Relaxed structures: I-42d CdSiAs2(110) on R-3m NaInSe2(10-14)

3 cells of CdSiAs2(110) on 4 of NaInSe2(10-14), with [1-10] along [1-210]; the film is strained by +1.2% and −4.6% in the plane and +0.8% along its normal. The learned potential PET-MAD placed the film on the substrate, for up to three pairs of terminations. DFT then relaxed up to 6 Å on each side of the interface, with the rest of the substrate held and the rest of the film rigid, and the same atoms of each slab alone.

The interface (66 As, 33 Cd, 32 In, 32 Na, 64 Se and 33 Si atoms), relaxed in r2SCAN+rVV10:
260
Lattice="-7.959 0 0 -3.9795 -16.5758 0 0 0 60.48" pbc="T T F"
Se -7.953 -11.163 7.908
Se -3.973 -11.163 7.908
Se -7.953 -2.875 7.908
Se -3.973 -2.875 7.908
Na -9.943 -13.439 8.121
Na -5.964 -13.439 8.121
Na -5.964 -5.151 8.121
Na -1.984 -5.151 8.121
Se -7.96 -15.749 8.236
Se -3.981 -15.749 8.236
Se -7.96 -7.461 8.236
Se -3.981 -7.461 8.236
In -9.944 -9.42 8.405
In -5.965 -9.42 8.405
In -5.965 -1.132 8.405
In -1.985 -1.132 8.405
Na -7.959 -11.495 10.94
Na -3.979 -11.495 10.94
Na -7.959 -3.207 10.94
Na -3.979 -3.207 10.94
In -7.959 -15.609 10.999
In -3.979 -15.609 10.999
In -7.959 -7.321 10.999
In -3.979 -7.321 10.999
Se -9.948 -13.711 11.105
Se -5.969 -13.711 11.105
Se -9.949 -9.267 11.056
Se -5.97 -9.267 11.056
Se -5.969 -5.423 11.105
Se -1.989 -5.423 11.105
Se -5.97 -0.979 11.056
Se -1.99 -0.979 11.056
Se -7.959 -15.621 13.787
Se -3.98 -15.621 13.787
Se -7.959 -7.333 13.787
Se -3.98 -7.333 13.787
In -9.949 -13.698 13.886
In -5.969 -13.698 13.886
Na -9.949 -9.554 13.886
Na -5.969 -9.554 13.886
In -5.969 -5.41 13.886
In -1.99 -5.41 13.886
Na -5.969 -1.266 13.886
Na -1.99 -1.266 13.886
Se -7.959 -11.774 13.985
Se -3.979 -11.774 13.985
Se -7.959 -3.486 13.985
Se -3.979 -3.486 13.985
Se -9.949 -13.711 16.655
Se -5.969 -13.711 16.655
Se -5.969 -5.423 16.655
Se -1.99 -5.423 16.655
Na -7.959 -15.931 16.754
Na -3.98 -15.931 16.754
In -7.959 -11.787 16.754
In -3.98 -11.787 16.754
Na -7.959 -7.643 16.754
Na -3.98 -7.643 16.754
In -7.959 -3.499 16.754
In -3.979 -3.499 16.754
Se -9.949 -9.864 16.853
Se -5.969 -9.864 16.853
Se -5.969 -1.576 16.853
Se -1.99 -1.576 16.853
Se -7.959 -11.8 19.523
Se -3.979 -11.8 19.523
Se -7.959 -3.512 19.523
Se -3.98 -3.512 19.523
Na -9.949 -14.02 19.622
Na -5.969 -14.02 19.622
In -9.949 -9.876 19.622
In -5.969 -9.876 19.622
Na -5.969 -5.732 19.622
Na -1.99 -5.732 19.622
In -5.969 -1.588 19.622
In -1.99 -1.588 19.622
Se -7.959 -16.241 19.721
Se -3.98 -16.241 19.721
Se -7.959 -7.953 19.721
Se -3.979 -7.953 19.721
Se -9.949 -9.889 22.391
Se -5.969 -9.889 22.391
Se -5.969 -1.601 22.391
Se -1.99 -1.601 22.391
In -7.959 -16.253 22.49
In -3.98 -16.253 22.49
Na -7.959 -12.11 22.49
Na -3.979 -12.11 22.49
In -7.959 -7.966 22.49
In -3.98 -7.966 22.49
Na -7.959 -3.822 22.49
Na -3.98 -3.822 22.49
Se -9.949 -14.33 22.589
Se -5.969 -14.33 22.589
Se -5.969 -6.042 22.589
Se -1.99 -6.042 22.589
Se -7.949 -8.019 25.163
Se -3.994 -8.003 25.186
In -1.994 -6.081 25.237
Se -3.974 -16.235 25.323
In -9.95 -14.285 25.267
In -5.967 -6.09 25.273
Se -7.974 -4.023 25.344
Na -2.013 -1.949 25.278
Se -7.979 -16.208 25.412
Na -9.968 -10.124 25.4
Se -3.961 -4.081 25.43
In -5.966 -14.288 25.528
Na -5.958 -10.132 25.48
Na -5.936 -1.984 25.477
Se -3.946 -12.481 25.73
Se -7.986 -12.445 25.699
Se -1.919 -6.176 27.81
Se -6.05 -6.229 27.89
In -7.897 -4.274 27.994
Na -7.653 -0.059 28.094
In -4.009 -4.415 28.182
Se -10.016 -10.399 28.278
Se -5.979 -14.168 28.416
Na -3.873 -0.281 28.352
In -8.02 -12.31 28.568
Se -5.869 -10.028 28.608
Na -8.058 -8.183 28.559
In -3.96 -12.336 28.705
Na -3.864 -8.016 28.691
Se -5.931 -2.571 28.677
Se -9.917 -14.301 28.966
Se -1.919 -2.791 29.175
As -3.899 -5.605 30.739
As -7.88 -0.25 30.784
Si -6.1 -10.176 30.967
As -8.183 -5.673 30.995
As -7.863 -11.591 31.103
Si -2.107 -4.23 31.147
As -4.215 -0.169 31.142
Si -10.129 -15.413 31.168
Cd -5.967 -15.373 31.187
Cd -9.873 -10.003 31.198
Cd -6.011 -4.156 31.198
As -4.123 -11.403 31.267
As -6.12 -8.437 32.669
As -10.13 -13.993 33.037
Si -7.952 -6.943 32.97
Cd -4.066 -6.851 33.048
As -2.137 -2.83 33.021
Si -4 -1.422 33.12
Cd -8.025 -1.281 33.126
As -9.858 -8.328 33.224
Si -4.001 -12.604 33.273
As -5.873 -13.96 33.396
As -5.901 -2.759 33.38
Cd -8.034 -12.588 33.478
As -7.801 -5.691 34.998
As -3.882 -11.101 35.081
Cd -5.974 -9.544 35.112
As -3.845 -0.127 35.081
Si -9.987 -9.679 35.203
Si -6 -4.202 35.234
Cd -9.955 -15.281 35.31
Si -5.994 -15.296 35.293
Cd -1.98 -4.208 35.26
As -4.152 -5.642 35.391
As -0.171 -0.108 35.45
As -8.098 -11.029 35.49
As -6.145 -13.915 37.176
As -2.165 -8.39 37.176
As -6.145 -2.865 37.176
Si -7.988 -12.495 37.345
Cd -4.021 -12.446 37.336
Si -4.008 -6.97 37.345
Cd -8.001 -6.921 37.336
Si -7.988 -1.445 37.345
Cd -4.021 -1.396 37.336
As -9.843 -13.897 37.527
As -5.863 -8.372 37.527
As -1.884 -2.846 37.527
As -7.854 -11.135 39.266
As -3.875 -5.609 39.266
As -7.854 -0.084 39.266
Si -9.983 -15.255 39.449
Si -6.003 -9.729 39.449
Si -2.024 -4.204 39.449
Cd -6.012 -15.214 39.459
Cd -9.991 -9.689 39.459
Cd -6.012 -4.163 39.459
As -4.161 -11.152 39.62
As -8.141 -5.627 39.62
As -4.161 -0.101 39.62
As -10.124 -13.915 41.38
As -6.145 -8.39 41.38
As -2.165 -2.865 41.38
Si -4.008 -12.495 41.549
Cd -8.001 -12.446 41.54
Si -7.988 -6.97 41.549
Cd -4.021 -6.921 41.54
Cd -8.001 -1.396 41.54
Si -4.008 -1.445 41.549
As -5.864 -13.897 41.731
As -9.843 -8.372 41.731
As -5.864 -2.846 41.731
As -3.875 -11.135 43.469
As -7.854 -5.609 43.469
As -3.875 -0.084 43.469
Si -6.003 -15.255 43.653
Cd -9.991 -15.214 43.663
Si -9.983 -9.729 43.653
Cd -6.012 -9.689 43.663
Si -6.003 -4.204 43.653
Cd -2.032 -4.163 43.663
As -8.141 -11.152 43.824
As -4.161 -5.627 43.824
As -0.182 -0.101 43.824
As -6.145 -13.915 45.584
As -2.165 -8.39 45.584
As -6.145 -2.865 45.584
Cd -4.021 -12.446 45.744
Cd -8.001 -6.921 45.744
Cd -4.021 -1.396 45.744
Si -7.988 -12.495 45.753
Si -4.008 -6.97 45.753
Si -7.988 -1.445 45.753
As -9.843 -13.897 45.935
As -5.863 -8.372 45.935
As -1.884 -2.846 45.935
As -7.852 -11.153 47.707
As -3.872 -5.628 47.707
As -7.852 -0.102 47.707
Si -9.969 -15.271 47.83
Cd -6.034 -15.233 47.834
Cd -10.014 -9.708 47.834
Si -5.99 -9.745 47.83
Cd -6.034 -4.183 47.834
Si -2.01 -4.22 47.83
As -4.171 -11.192 48.032
As -8.151 -5.667 48.032
As -4.171 -0.142 48.032
As -10.092 -13.876 49.707
As -6.113 -8.351 49.707
As -2.133 -2.825 49.707
Si -4.044 -12.553 49.985
Si -8.024 -7.027 49.985
Si -4.044 -1.502 49.985
As -5.938 -13.944 50.138
Cd -8.021 -12.336 50.109
As -9.918 -8.419 50.138
Cd -4.042 -6.811 50.109
As -5.938 -2.894 50.138
Cd -8.021 -1.285 50.109
Si -5.812 -15.762 51.599
Cd -9.989 -15.603 51.621
Si -9.792 -10.237 51.599
Cd -6.01 -10.078 51.621
Si -5.812 -4.712 51.599
Cd -2.03 -4.552 51.621
As -3.785 -11.43 52.042
As -7.764 -5.905 52.042
As -3.785 -0.38 52.042
As -8.084 -11.255 52.605
As -4.105 -5.729 52.605
As -0.125 -0.204 52.605

The strained slab of I-42d CdSiAs2(110) alone (66 As, 33 Cd and 33 Si atoms), relaxed in r2SCAN+rVV10:
132
Lattice="-7.959 0 0 -3.9795 -16.5758 0 0 0 35.84" pbc="T T F"
As -7.882 -11.274 6.859
As -3.902 -5.748 6.859
As -7.882 -0.223 6.858
As -4.259 -11.441 7.43
As -8.238 -5.916 7.43
As -4.259 -0.39 7.43
Cd -5.998 -15.632 7.827
Cd -9.978 -10.107 7.827
Cd -5.998 -4.582 7.827
Si -10.183 -15.762 7.906
Si -6.203 -10.237 7.906
Si -2.224 -4.712 7.906
As -10.045 -13.934 9.347
Cd -7.945 -12.341 9.345
As -6.066 -8.409 9.347
Cd -3.965 -6.816 9.345
As -2.086 -2.884 9.347
Cd -7.945 -1.29 9.345
Si -3.991 -12.555 9.489
Si -7.971 -7.03 9.489
Si -3.991 -1.505 9.489
As -5.889 -13.9 9.752
As -9.869 -8.375 9.752
As -5.889 -2.849 9.752
As -3.864 -11.199 11.432
As -7.843 -5.674 11.432
As -3.864 -0.149 11.432
Si -6.019 -15.284 11.645
Si -9.999 -9.758 11.645
Si -6.019 -4.233 11.645
Cd -9.962 -15.243 11.656
Cd -5.982 -9.717 11.656
Cd -2.003 -4.192 11.656
As -8.141 -11.177 11.755
As -4.161 -5.652 11.755
As -0.181 -0.127 11.755
As -6.147 -13.929 13.553
As -2.168 -8.404 13.553
As -6.147 -2.878 13.553
Si -7.991 -12.509 13.722
Cd -4.024 -12.46 13.714
Si -4.011 -6.984 13.722
Cd -8.004 -6.934 13.714
Si -7.991 -1.458 13.722
Cd -4.024 -1.409 13.714
As -9.846 -13.91 13.904
As -5.866 -8.385 13.904
As -1.887 -2.86 13.904
As -7.857 -11.148 15.643
As -3.878 -5.623 15.643
As -7.857 -0.098 15.643
Si -9.986 -15.268 15.826
Cd -6.015 -15.227 15.836
Cd -9.994 -9.702 15.836
Si -6.006 -9.743 15.826
Cd -6.015 -4.177 15.836
Si -2.026 -4.217 15.826
As -4.164 -11.165 15.997
As -8.143 -5.64 15.997
As -4.164 -0.115 15.997
As -10.127 -13.929 17.757
As -6.147 -8.404 17.757
As -2.168 -2.878 17.757
Cd -8.004 -12.46 17.918
Si -4.011 -12.509 17.926
Si -7.991 -6.984 17.926
Cd -4.024 -6.934 17.918
Si -4.011 -1.458 17.926
Cd -8.004 -1.409 17.918
As -5.866 -13.91 18.108
As -9.846 -8.385 18.108
As -5.866 -2.86 18.108
As -3.878 -11.148 19.847
As -7.857 -5.623 19.847
As -3.878 -0.098 19.847
Si -6.006 -15.268 20.03
Cd -9.994 -15.227 20.04
Si -9.985 -9.743 20.03
Cd -6.015 -9.702 20.04
Si -6.006 -4.217 20.03
Cd -2.035 -4.177 20.04
As -8.143 -11.165 20.201
As -4.164 -5.64 20.201
As -0.184 -0.115 20.201
As -6.147 -13.929 21.961
As -2.168 -8.404 21.961
As -6.147 -2.878 21.961
Si -7.991 -12.509 22.13
Cd -4.024 -12.46 22.122
Si -4.011 -6.984 22.13
Cd -8.004 -6.934 22.122
Si -7.991 -1.458 22.13
Cd -4.024 -1.409 22.122
As -9.846 -13.91 22.312
As -5.866 -8.385 22.312
As -1.887 -2.86 22.312
As -7.855 -11.166 24.084
As -3.875 -5.641 24.084
As -7.855 -0.116 24.084
Si -9.972 -15.284 24.208
Cd -6.037 -15.247 24.211
Si -5.993 -9.759 24.208
Cd -10.017 -9.722 24.211
Cd -6.037 -4.196 24.211
Si -2.013 -4.234 24.208
As -4.174 -11.206 24.409
As -8.153 -5.681 24.409
As -4.174 -0.155 24.409
As -10.095 -13.889 26.084
As -6.116 -8.364 26.084
As -2.136 -2.839 26.084
Si -4.047 -12.566 26.363
Si -8.026 -7.041 26.363
Si -4.047 -1.516 26.363
As -5.941 -13.958 26.515
Cd -8.024 -12.349 26.486
As -9.92 -8.433 26.515
Cd -4.045 -6.824 26.486
As -5.941 -2.907 26.515
Cd -8.024 -1.299 26.486
Si -5.815 -15.776 27.976
Cd -9.992 -15.616 27.998
Si -9.795 -10.251 27.976
Cd -6.012 -10.091 27.998
Si -5.815 -4.725 27.976
Cd -2.033 -4.566 27.998
As -3.788 -11.444 28.419
As -7.767 -5.918 28.419
As -3.788 -0.393 28.419
As -8.087 -11.268 28.982
As -4.108 -5.743 28.982
As -0.128 -0.217 28.982
